Relaxed structures: Pm-3m NiAl(110) on Pm-3n V3Ge(110)

3 cells of NiAl(110) on 1 of V3Ge(110), with [1-11] along [001]; the film is strained by −4.4% and −4.4% in the plane and +2.6% along its normal. The learned potential PET-MAD placed the film on the substrate, for up to three pairs of terminations. DFT then relaxed up to 6 Å on each side of the interface, with the rest of the substrate held and the rest of the film rigid, and the same atoms of each slab alone.

The interface (18 Al, 8 Ge, 18 Ni and 24 V atoms), relaxed in r2SCAN+rVV10:
68
Lattice="4.7298 0 0 0 6.6889 0 0 0 38.4" pbc="T T F"
Ge 2.365 3.379 6.879
Ge 0.001 6.644 6.876
V 4.729 4.091 7.553
V 2.365 5.938 7.558
V 1.182 1.668 8.43
V 3.55 1.668 8.429
V 2.365 4.26 9.257
V 0.001 5.767 9.255
Ge 2.365 0.009 10.087
Ge 0 3.33 10.085
V 0.001 0.84 10.896
V 2.366 2.503 10.895
V 1.182 5.015 11.74
V 3.551 5.015 11.74
V 2.365 0.836 12.57
V 0 2.508 12.57
Ge 0 0 13.406
Ge 2.365 3.345 13.406
V 0.001 4.174 14.229
V 2.364 5.861 14.23
V 1.182 1.673 15.044
V 3.547 1.673 15.05
V 2.365 4.168 15.92
V 4.728 5.869 15.92
Ge 4.729 3.378 16.699
Ge 2.364 6.659 16.699
V 0 0.874 17.552
V 2.363 2.475 17.552
V 1.181 5.02 18.469
V 3.546 5.02 18.495
V 2.304 0.845 19.108
V 0.057 2.506 19.109
Ni 2.414 3.37 19.94
Ni 4.677 6.67 19.94
Al 0.138 4.163 21.03
Al 2.221 5.88 21.03
Ni 1.18 1.677 21.259
Al 3.545 1.676 21.275
Al 0.353 0.524 23.163
Al 2.007 2.832 23.162
Ni 1.18 5.022 23.22
Ni 2.693 0.552 23.258
Ni 4.396 2.804 23.258
Al 3.545 5.022 23.267
Ni 1.18 1.678 25.269
Al 3.545 1.678 25.3
Al 0.397 3.912 25.318
Ni 2.756 3.894 25.268
Al 1.962 6.133 25.318
Ni 4.332 6.151 25.268
Al 0.391 0.564 27.369
Ni 2.756 0.564 27.378
Al 1.967 2.793 27.369
Ni 4.333 2.793 27.378
Ni 1.179 5.023 27.378
Al 3.544 5.023 27.369
Ni 1.178 1.679 29.404
Al 3.543 1.679 29.44
Al 0.39 3.909 29.44
Ni 2.755 3.909 29.404
Al 1.966 6.138 29.44
Ni 4.331 6.138 29.404
Ni 2.756 0.565 31.407
Ni 4.332 2.795 31.407
Ni 1.179 5.024 31.407
Al 0.39 0.567 31.619
Al 1.967 2.796 31.619
Al 3.543 5.026 31.619

The strained slab of Pm-3m NiAl(110) alone (18 Al and 18 Ni atoms), relaxed in r2SCAN+rVV10:
36
Lattice="4.7298 0 0 0 6.6889 0 0 0 24" pbc="T T F"
Al 3.541 1.682 6.643
Al 0.388 3.912 6.643
Al 1.964 6.142 6.643
Ni 1.176 1.682 6.941
Ni 2.753 3.912 6.941
Ni 4.329 6.141 6.941
Al 0.388 0.567 8.895
Ni 2.753 0.567 8.873
Al 1.965 2.797 8.895
Ni 4.329 2.797 8.873
Ni 1.176 5.027 8.873
Al 3.541 5.027 8.895
Ni 1.177 1.682 10.943
Ni 2.753 3.911 10.943
Ni 4.33 6.141 10.943
Al 3.542 1.682 10.956
Al 0.388 3.911 10.956
Al 1.965 6.141 10.956
Al 0.388 0.567 13.026
Ni 2.754 0.567 13.035
Al 1.965 2.796 13.026
Ni 4.33 2.796 13.035
Ni 1.177 5.026 13.035
Al 3.542 5.026 13.026
Ni 1.176 1.682 15.062
Al 3.541 1.682 15.097
Al 0.387 3.912 15.097
Ni 2.752 3.912 15.062
Al 1.964 6.141 15.097
Ni 4.329 6.141 15.062
Ni 2.753 0.568 17.064
Ni 4.33 2.798 17.064
Ni 1.176 5.027 17.064
Al 0.388 0.57 17.276
Al 1.964 2.8 17.276
Al 3.541 5.029 17.276

The interface (18 Al, 8 Ge, 18 Ni and 24 V atoms), relaxed in r2SCAN+rVV10:
68
Lattice="4.7298 0 0 0 6.6889 0 0 0 38.4" pbc="T T F"
Ge 0.001 6.681 6.687
V 2.366 6.06 7.449
V 0.002 4.163 7.491
V 1.167 1.654 8.338
V 3.561 1.657 8.333
V 2.363 4.243 8.934
V 4.729 5.768 9.075
Ge 4.728 3.354 9.962
Ge 2.365 6.678 9.97
V 0 0.855 10.739
V 2.364 2.538 10.71
V 1.181 5.018 11.601
V 3.551 5.018 11.601
V 2.365 0.836 12.416
V 0 2.508 12.416
Ge 0 0 13.252
Ge 2.365 3.345 13.252
V 0 4.181 14.088
V 2.365 5.853 14.088
V 1.187 1.677 14.904
V 3.539 1.677 14.914
V 2.354 4.202 15.75
V 4.722 5.876 15.794
Ge 4.717 3.386 16.583
Ge 2.363 6.657 16.562
V 2.355 2.435 17.304
V 0.006 0.892 17.45
V 1.177 5.065 18.293
V 3.567 5.066 18.412
V 2.313 0.727 19.029
V 4.675 2.508 19.031
Ge 2.272 3.189 19.578
Ni 0.001 0.032 19.905
Al 0.299 4.342 21.062
Ni 1.266 1.838 21.34
Al 2.172 6.201 21.252
Al 3.659 1.672 21.359
Ni 2.76 3.961 21.611
Ni 4.446 2.924 23.302
Al 0.466 0.653 23.359
Ni 2.809 0.677 23.434
Ni 1.307 5.12 23.375
Al 3.672 5.158 23.432
Al 2.05 2.871 23.506
Ni 1.28 1.764 25.5
Al 3.655 1.786 25.476
Al 0.493 4.007 25.472
Ni 2.862 4.016 25.504
Al 2.072 6.234 25.489
Ni 4.445 6.242 25.463
Al 0.495 0.663 27.559
Ni 2.86 0.664 27.568
Al 2.071 2.893 27.559
Ni 4.437 2.893 27.568
Ni 1.284 5.123 27.568
Al 3.648 5.123 27.559
Ni 1.282 1.779 29.595
Al 3.647 1.779 29.63
Al 0.494 4.009 29.63
Ni 2.859 4.008 29.595
Al 2.071 6.238 29.63
Ni 4.436 6.238 29.595
Ni 2.86 0.665 31.598
Ni 4.436 2.895 31.598
Ni 1.283 5.124 31.598
Al 0.494 0.667 31.809
Al 2.071 2.897 31.809
Al 3.648 5.126 31.809
